Relaxed structures: Fd-3m MgAl2O4(100) on P213 ZrOS(100)

1 cell of MgAl2O4(100) on 1 of ZrOS(100), with [011] along [010]; the film is strained by +0.1% and +0.1% in the plane and −0.1% along its normal. The learned potential PET-MAD placed the film on the substrate, for up to three pairs of terminations. DFT then relaxed up to 6 Å on each side of the interface, with the rest of the substrate held and the rest of the film rigid, and the same atoms of each slab alone.

The interface (18 Al, 9 Mg, 50 O, 14 S and 14 Zr atoms), relaxed in r2SCAN+rVV10:
105
Lattice="5.708 0 0 0 5.708 0 0 0 51.84" pbc="T T F"
S 2.578 2.355 6.813
O 5.412 3.293 6.971
Zr 1.189 4.28 7.656
Zr 4.662 1.896 8.204
O 0.548 0.471 8.475
S 3.433 5.222 8.726
O 3.439 2.306 9.824
S 0.511 3.268 9.814
Zr 1.829 0.99 10.109
Zr 3.849 3.899 11.086
O 2.299 5.192 11.49
S 5.26 0.463 11.565
S 2.381 2.381 12.533
O 5.168 3.394 12.6
Zr 1.022 4.686 13.082
Zr 4.686 1.832 13.891
O 0.54 0.54 14.374
S 3.327 5.235 14.441
S 0.473 3.327 15.387
O 3.394 2.314 15.454
Zr 1.832 1.022 15.936
Zr 3.876 3.876 16.745
O 2.314 5.168 17.228
S 5.235 0.473 17.295
S 2.381 2.381 18.241
O 5.168 3.394 18.308
Zr 1.022 4.686 18.79
Zr 4.686 1.832 19.599
O 0.54 0.54 20.082
S 3.327 5.235 20.149
S 0.496 3.332 21.067
O 3.406 2.297 21.168
Zr 1.833 1.002 21.655
Zr 3.913 3.892 22.424
O 2.357 5.157 22.983
S 5.266 0.534 23.134
S 2.375 2.328 23.878
O 5.237 3.46 23.881
Zr 1.068 4.665 24.523
Zr 4.726 2.031 25.399
O 0.662 0.683 26.04
S 3.287 4.115 26.103
O 0.51 3.353 26.21
Al 1.849 2.133 26.527
O 3.361 1.148 26.566
Mg 0.461 4.987 27.518
O 2.011 2.382 28.337
Al 3.407 1.009 28.512
O 4.542 2.463 28.509
Al 3.347 3.841 28.564
O 2.052 5.26 28.627
O 4.632 5.28 28.648
Mg 0.447 2.391 29.537
O 3.322 0.829 30.431
O 3.309 4.006 30.451
Al 1.897 5.276 30.544
O 0.475 3.991 30.649
Al 4.756 5.269 30.562
O 0.475 0.829 30.665
Mg 3.333 2.41 31.553
O 1.749 5.262 32.459
O 4.915 5.269 32.46
Al 0.478 0.985 32.566
Al 0.478 3.839 32.566
O 1.749 2.408 32.673
O 4.914 2.415 32.673
Mg 3.332 5.265 33.572
O 0.474 1.139 34.473
O 0.482 3.682 34.472
Al 1.904 2.41 34.579
Al 4.759 2.411 34.579
O 3.329 1.139 34.686
O 3.335 3.682 34.685
Mg 0.478 5.264 35.586
O 2.061 2.415 36.486
O 4.603 2.408 36.485
Al 3.332 0.985 36.592
Al 3.332 3.838 36.592
O 2.06 5.269 36.699
O 4.603 5.262 36.699
Mg 0.477 2.411 37.598
O 3.336 0.828 38.498
O 3.328 3.994 38.498
Al 1.905 5.265 38.605
Al 4.758 5.264 38.605
O 0.481 0.828 38.711
O 0.475 3.994 38.711
Mg 3.392 2.408 39.603
O 1.754 5.258 40.502
O 4.909 5.264 40.526
Al 0.493 0.99 40.604
O 1.768 2.49 40.647
Al 0.456 3.861 40.624
O 4.949 2.422 40.767
Mg 3.321 5.116 41.643
O 0.613 1.149 42.441
Al 1.982 2.465 42.451
O 3.234 1.083 42.681
O 0.539 3.683 42.709
Al 4.849 2.322 42.776
O 3.418 3.535 42.812
Mg 0.573 5.506 43.884
Al 3.368 0.642 44.418
O 4.94 1.268 44.507
O 2.042 5.615 45.052

The strained slab of Fd-3m MgAl2O4(100) alone (18 Al, 9 Mg and 36 O atoms), relaxed in r2SCAN+rVV10:
63
Lattice="5.708 0 0 0 5.708 0 0 0 32" pbc="T T F"
O 0.846 3.689 6.527
O 2.226 0.8 7.08
Al 1.597 2.369 7.147
Mg 0.731 5.164 7.679
Al 3.246 0.886 8.804
O 4.451 2.323 8.767
O 2.005 2.501 8.897
O 4.611 5.196 8.889
Al 3.384 3.756 9.133
O 2.069 5.124 9.141
Mg 0.329 2.417 9.927
O 3.342 0.788 10.817
O 3.405 3.971 10.938
Al 1.911 5.246 10.978
Al 4.782 5.282 10.953
O 0.479 0.831 11.055
O 0.473 3.983 11.08
Mg 3.33 2.346 11.98
O 1.75 5.258 12.875
O 4.916 5.265 12.876
Al 0.479 0.981 12.982
Al 0.479 3.835 12.982
O 1.75 2.405 13.089
O 4.916 2.411 13.089
Mg 3.333 5.261 13.988
O 0.475 1.136 14.889
O 0.483 3.678 14.888
Al 1.905 2.406 14.995
Al 4.76 2.408 14.995
O 3.33 1.136 15.102
O 3.336 3.678 15.101
Mg 0.479 5.261 16.002
O 2.062 2.411 16.902
O 4.604 2.404 16.901
Al 3.333 0.981 17.008
Al 3.333 3.835 17.008
O 2.062 5.265 17.115
O 4.604 5.259 17.115
Mg 0.479 2.407 18.014
O 3.337 0.824 18.914
O 3.329 3.99 18.915
Al 1.906 5.262 19.021
Al 4.76 5.26 19.021
O 0.482 0.824 19.127
O 0.476 3.99 19.128
Mg 3.394 2.405 20.019
O 1.755 5.254 20.918
O 4.91 5.26 20.942
Al 0.494 0.987 21.02
Al 0.458 3.857 21.041
O 1.769 2.486 21.063
O 4.95 2.419 21.183
Mg 3.322 5.113 22.059
O 0.614 1.146 22.857
Al 1.983 2.462 22.867
O 3.236 1.08 23.097
O 0.54 3.679 23.125
Al 4.85 2.318 23.192
O 3.419 3.532 23.228
Mg 0.574 5.503 24.3
Al 3.369 0.639 24.834
O 4.942 1.264 24.924
O 2.043 5.611 25.468

The interface (18 Al, 9 Mg, 50 O, 14 S and 14 Zr atoms), relaxed in r2SCAN+rVV10:
105
Lattice="5.708 0 0 0 5.708 0 0 0 53.76" pbc="T T F"
S 5.55 0.614 7.239
O 5.296 3.346 8.256
Zr 0.767 4.808 8.79
Zr 4.797 1.88 9.417
S 3.228 5.301 9.77
O 0.475 0.588 10.146
O 3.336 2.386 10.889
S 0.463 3.357 11.05
Zr 1.879 1.055 11.542
Zr 3.884 3.859 12.282
O 2.33 5.158 12.766
S 5.209 0.477 12.883
S 2.381 2.381 13.799
O 5.168 3.394 13.866
Zr 1.022 4.686 14.348
Zr 4.686 1.832 15.158
O 0.54 0.54 15.64
S 3.327 5.235 15.707
O 3.394 2.314 16.72
S 0.473 3.327 16.653
Zr 1.832 1.022 17.202
Zr 3.876 3.876 18.012
O 2.314 5.168 18.494
S 5.235 0.473 18.561
S 2.381 2.381 19.507
O 5.168 3.394 19.574
Zr 1.022 4.686 20.056
Zr 4.686 1.832 20.866
O 0.54 0.54 21.348
S 3.327 5.235 21.415
S 0.475 3.327 22.348
O 3.389 2.31 22.437
Zr 1.832 1.012 22.91
Zr 3.87 3.875 23.714
O 2.304 5.146 24.192
S 5.232 0.505 24.264
O 5.209 3.417 25.2
S 2.412 2.313 25.259
Zr 0.996 4.716 25.764
Zr 4.869 1.863 26.557
O 0.247 0.307 27.195
S 3.171 4.971 27.237
O 0.545 3.252 27.543
O 3.609 2.047 28.136
Al 2.252 3.176 28.054
Mg 5.211 4.715 28.751
O 2.049 3.147 29.843
O 2.09 0.698 30.026
Al 3.582 1.777 29.99
O 5.032 0.552 30.101
O 5.024 3.142 30.131
Al 0.723 1.839 30.222
Mg 2.116 4.755 30.987
O 3.714 1.859 31.914
O 0.513 1.868 32.026
Al 4.955 3.303 32.038
Al 4.961 0.411 32.056
O 3.683 4.71 32.148
O 0.538 4.713 32.159
Mg 2.145 1.849 33.062
O 4.955 0.269 33.96
O 4.962 3.435 33.959
Al 0.677 4.706 34.066
Al 3.531 4.706 34.066
O 2.101 0.27 34.174
O 2.108 3.435 34.174
Mg 4.959 1.853 35.072
O 0.834 4.702 35.973
O 3.376 4.71 35.973
Al 2.104 0.425 36.079
Al 2.106 3.28 36.08
O 0.834 1.849 36.186
O 3.376 1.855 36.186
Mg 4.96 4.706 37.087
O 2.108 0.581 37.985
O 2.101 3.123 37.986
Al 0.677 1.852 38.092
Al 3.531 1.852 38.092
O 4.962 0.581 38.199
O 4.955 3.124 38.2
Mg 2.105 4.707 39.098
O 3.688 1.848 39.998
O 0.522 1.856 39.999
Al 4.96 0.426 40.106
Al 4.958 3.279 40.105
O 0.522 4.709 40.212
O 3.688 4.703 40.212
Mg 2.107 1.792 41.104
O 4.96 0.275 42.026
O 4.966 3.43 42.003
O 2.026 3.416 42.147
Al 0.655 4.728 42.125
Al 3.525 4.691 42.105
O 2.093 0.235 42.267
Mg 5.107 1.863 43.144
O 3.367 4.571 43.941
Al 2.051 3.202 43.952
O 3.432 1.95 44.181
O 0.833 4.645 44.209
Al 2.194 0.335 44.276
O 0.98 1.766 44.313
Mg 4.717 4.612 45.385
Al 3.873 1.816 45.919
O 3.248 0.244 46.008
O 4.609 3.142 46.553

The interface (18 Al, 9 Mg, 50 O, 14 S and 14 Zr atoms), relaxed in r2SCAN+rVV10:
105
Lattice="5.708 0 0 0 5.708 0 0 0 51.84" pbc="T T F"
O 0.837 0.576 6.62
S 3.427 5.129 6.718
Zr 4.854 1.415 6.788
S 0.43 3.29 7.725
O 3.295 2.33 7.769
Zr 1.885 0.961 8.258
Zr 3.895 3.849 9.033
S 5.213 0.503 9.483
O 2.337 5.128 9.558
S 2.393 2.365 10.579
O 5.17 3.416 10.627
Zr 1.05 4.66 11.096
Zr 4.686 1.832 11.884
O 0.54 0.54 12.367
S 3.327 5.235 12.434
O 3.394 2.314 13.447
S 0.473 3.327 13.38
Zr 1.832 1.022 13.929
Zr 3.876 3.876 14.738
O 2.314 5.168 15.221
S 5.235 0.473 15.288
S 2.381 2.381 16.234
O 5.168 3.394 16.301
Zr 1.022 4.686 16.783
Zr 4.686 1.832 17.592
O 0.54 0.54 18.075
S 3.327 5.235 18.142
S 0.473 3.327 19.088
O 3.394 2.314 19.155
Zr 1.832 1.022 19.637
Zr 3.865 3.857 20.468
O 2.291 5.154 20.891
S 5.221 0.466 20.97
S 2.369 2.369 21.987
O 5.166 3.341 21.996
Zr 1.017 4.678 22.463
Zr 4.684 1.694 23.222
O 0.417 0.441 23.781
S 3.216 5.305 23.829
S 0.146 3.396 24.829
Zr 1.423 5.599 25.68
O 2.567 1.375 26.416
O 0.034 1.102 26.531
Al 1.237 2.519 26.709
O 2.201 4.09 26.8
Mg 4.105 1.256 27.571
O 0.882 2.816 28.499
Al 2.397 4.184 28.649
O 3.863 2.86 28.769
O 0.931 5.28 28.769
O 3.87 5.396 28.793
Al 5.284 4.126 28.913
Mg 0.944 1.237 29.681
O 2.55 4.089 30.593
Al 3.785 2.666 30.723
O 5.055 4.084 30.712
Al 3.788 5.544 30.736
O 2.518 1.256 30.823
O 5.069 1.255 30.833
Mg 0.982 4.116 31.743
O 3.792 2.529 32.638
O 3.786 5.695 32.639
Al 2.362 1.258 32.746
Al 5.216 1.258 32.745
O 0.938 2.529 32.853
O 0.931 5.695 32.853
Mg 3.789 4.112 33.752
O 2.207 1.255 34.652
O 5.372 1.262 34.652
Al 0.936 2.685 34.759
Al 0.935 5.539 34.758
O 2.207 4.109 34.865
O 5.373 4.115 34.865
Mg 3.79 1.258 35.766
O 0.932 2.841 36.665
O 0.938 5.383 36.664
Al 2.362 4.112 36.771
Al 5.216 4.112 36.771
O 3.785 2.841 36.879
O 3.792 5.383 36.878
Mg 0.935 1.258 37.777
O 2.518 4.116 38.678
O 5.061 4.109 38.678
Al 3.789 2.685 38.784
Al 3.79 5.539 38.785
O 2.519 1.261 38.891
O 5.061 1.256 38.891
Mg 0.938 4.173 39.783
O 3.797 2.534 40.682
O 3.79 5.69 40.705
Al 5.194 1.237 40.804
Al 2.356 1.273 40.784
O 0.857 2.548 40.826
O 0.924 0.021 40.946
Mg 3.938 4.102 41.823
O 2.197 1.393 42.62
Al 0.881 2.763 42.631
O 5.372 1.319 42.889
O 2.263 4.015 42.86
O 5.519 4.198 42.992
Al 1.025 5.629 42.955
Mg 3.548 1.353 44.063
Al 2.704 4.149 44.598
O 2.078 0.013 44.687
O 3.44 2.822 45.232
